Crystal record: Au2HfSe3 (C2/m)

Au2HfSe3 was derived from Cu2HfSe3 (C2/m; itself a constructed crystal) by replacing Cu by Au.

Structure relaxed by HSE06 in the program VASP. Relaxed separately: r2SCAN (VASP), the machine-learned potential PET-OMat-S and PBEsol (GPAW).

Computing times, on virtual CPUs of a shared AMD EPYC server
Method | k-points | One run
HSE06 (VASP) | 3×2×3 | not given
PBEsol (GPAW) | 6×4×6 | 3.5 min on 8 CPUs
r2SCAN (VASP) | 6×4×6 | not given
PET-OMat-S | n/a | under 1 s on 1 CPU
One run is the wall time to compute the 12-atom cell from scratch, at fixed geometry with those k-points, plus any analysis of its bands, orbitals and charges, which differs between methods. Semilocal runs correct the energies, forces and stresses of HSE06 (VASP) for a coarse k-mesh, and a single run's time leaves them out.

The HSE06 k-mesh is coarse, which can put its gap about 0.1 eV off.

Monoclinic, C2/m (No. 12), with a = 19.404 Å, b = 3.973 Å, c = 7.545 Å, β = 94.2°
Au 4i (0.0413, 0, 0.159), 4i (0.3044, 0, 0.482)
Se 4i (0.1019, 0, 0.861), 4i (0.2439, 0, 0.183), 4i (0.5801, 0, 0.357)
Hf 4i (0.6512, 0, 0.076)

Band gap (eV): HSE06 gives 1.15, r2SCAN gives 0.57, PBEsol gives 0.27
Formation energy (eV/atom): HSE06 gives −0.702, r2SCAN gives −0.684, PET-OMat-S gives −0.594, PBEsol gives −0.574
Volume per atom (Å³): HSE06 gives 24.17, r2SCAN gives 23.99, PET-OMat-S gives 24.69, PBEsol gives 22.78
Bulk modulus (GPa): PET-OMat-S gives 25
Harmonic-mean electron mass (m_e): r2SCAN gives 0.538

At 0 K, PET-OMat-S finds no imaginary vibration in a supercell of 24 atoms.